Relaxed surfaces of YTe2 (P4/nmm)

Miller indices refer to the conventional cell with roughly a = 4.3 Å, c = 8.9 Å. A slab's termination, or an adsorbate's site, needn't be the most stable one. Unless it was free, the lattice is the bulk crystal's, which may come from another functional.

A (111) slab (20 Te and 10 Y atoms), relaxed in r2SCAN+rVV10:
30
Lattice="6.2629 0 0 3.1314 9.3852 0 0 0 28.4597" pbc="T T F"
Te 4.67 8.421 7.91
Te 7.855 8.421 7.91
Te 3.131 2.607 7.964
Y 6.263 1.726 8.112
Te 6.263 4.73 8.794
Y 3.131 5.538 9.147
Y 3.131 0.634 10.461
Te 6.263 1.462 11.052
Te 4.698 7.305 11.267
Te 7.828 7.305 11.267
Te 3.131 3.629 11.677
Y 6.263 4.474 11.921
Y 3.131 9.037 13.6
Te 3.131 0.474 13.818
Te 4.701 6.251 14.23
Te 7.825 6.251 14.23
Te 6.263 2.642 14.642
Y 3.131 3.465 14.859
Y 6.263 8.028 16.539
Te 3.131 8.873 16.782
Te 4.698 5.196 17.192
Te 7.828 5.196 17.192
Te 3.131 1.654 17.407
Y 6.263 2.482 17.999
Y 3.131 6.963 19.313
Te 6.263 7.771 19.666
Y 3.131 1.39 20.347
Te 6.263 0.509 20.495
Te 1.593 4.081 20.55
Te 4.67 4.081 20.55

A (110) slab (40 Te and 20 Y atoms), relaxed in r2SCAN+rVV10:
60
Lattice="6.2629 0 0 0 17.6947 0 0 0 30.9571" pbc="T T F"
Te 1.566 0 7.669
Te 4.697 0 7.669
Te 3.131 5.528 9.16
Te 0 12.167 9.16
Te 0 3.26 9.321
Te 3.131 14.435 9.321
Y 3.131 2.426 9.408
Y 0 15.268 9.408
Y 0 6.254 9.616
Y 3.131 11.441 9.616
Te 1.566 8.847 10.237
Te 4.697 8.847 10.237
Te 1.566 0 10.769
Te 4.697 0 10.769
Y 3.131 6.621 12.226
Y 0 11.074 12.226
Y 0 2.521 12.353
Te 3.131 3.366 12.392
Te 0 14.328 12.392
Y 3.131 15.173 12.353
Te 0 5.64 12.498
Te 3.131 12.055 12.498
Te 1.566 0 13.752
Te 4.697 0 13.752
Te 1.566 8.847 13.903
Te 4.697 8.847 13.903
Y 3.131 2.36 15.428
Y 0 15.335 15.428
Te 0 3.277 15.486
Te 3.131 5.57 15.471
Y 0 6.488 15.53
Y 3.131 11.207 15.53
Te 0 12.124 15.471
Te 3.131 14.418 15.486
Te 1.566 0 17.054
Te 4.697 0 17.054
Te 1.566 8.847 17.205
Te 4.697 8.847 17.205
Te 3.131 3.208 18.46
Te 0 14.487 18.46
Te 0 5.481 18.566
Y 3.131 6.326 18.605
Y 0 11.369 18.605
Te 3.131 12.214 18.566
Y 0 2.227 18.731
Y 3.131 15.468 18.731
Te 1.566 8.847 20.188
Te 4.697 8.847 20.188
Te 1.566 0 20.72
Te 4.697 0 20.72
Y 3.131 2.594 21.341
Y 0 15.101 21.341
Y 0 6.421 21.549
Y 3.131 11.274 21.549
Te 3.131 5.587 21.636
Te 0 12.107 21.636
Te 0 3.32 21.797
Te 3.131 14.375 21.797
Te 1.566 8.847 23.289
Te 4.697 8.847 23.289

A (112) slab (20 Te and 10 Y atoms), relaxed in r2SCAN+rVV10:
30
Lattice="6.2629 0 0 0 10.8397 0 0 0 28.0793" pbc="T T F"
Te 1.624 9.187 7.735
Te 3.319 1.644 8.245
Y 0.143 0.988 8.355
Te 0.153 3.624 9.704
Te 4.534 7.276 9.848
Te 1.388 7.3 9.86
Y 3.273 4.166 10.238
Y 3.058 10.005 10.382
Te 6.2 10.746 11.04
Te 3.152 1.799 12.231
Te 1.596 5.505 12.599
Y 0.063 2.575 12.745
Te 4.716 5.437 12.717
Y 6.213 8.233 12.795
Te 3.105 9.004 13.369
Te 0.026 0.01 14.71
Y 3.181 0.782 15.284
Y 3.068 6.439 15.334
Te 4.678 3.578 15.362
Te 1.536 3.51 15.48
Te 6.242 7.215 15.848
Te 3.194 9.109 17.039
Y 0.073 9.849 17.697
Y 6.121 4.849 17.841
Te 1.743 1.715 18.219
Te 4.861 1.738 18.231
Te 2.979 5.39 18.375
Y 2.988 8.026 19.724
Te 6.076 7.371 19.834
Te 1.507 10.668 20.344

A (211) slab (24 Te and 12 Y atoms), relaxed in r2SCAN+rVV10 with the first 14 atoms held:
36
Lattice="9.9024 0 0 -3.961 9.0663 0 0 0 26.8146" pbc="T T F"
Y 4.456 3.746 11.434
Y -2.476 7.916 11.515
Te -0.495 1.406 11.958
Te 7.427 4.829 12.206
Te 0.495 7.266 12.676
Te 2.476 1.622 12.924
Y 0.495 4.179 13.367
Y 3.466 8.349 13.448
Te 5.446 1.839 13.89
Te 3.466 5.262 14.139
Te 6.437 7.698 14.608
Te 8.417 2.055 14.857
Y 6.437 4.611 15.299
Y -0.495 8.781 15.381
Te 3.124 8.336 7.443
Y 5.53 6.846 8.258
Te 5.596 3.87 8.458
Te -1.373 6.48 8.804
Te 0.434 0.747 8.922
Y -1.521 3.497 9.712
Y 1.416 7.464 9.742
Te 3.261 1.007 9.836
Te 1.486 4.424 10.359
Te 6.307 1.198 10.864
Te 4.463 6.825 10.995
Te -0.502 5.702 15.82
Te 1.615 2.263 15.951
Te 2.475 8.103 16.455
Te 4.661 2.454 16.979
Y 2.545 5.064 17.072
Y 5.481 9.03 17.103
Te 7.488 2.714 17.893
Te 5.334 6.047 18.01
Te -1.635 8.657 18.357
Y -1.569 5.681 18.557
Te 0.837 4.191 19.371
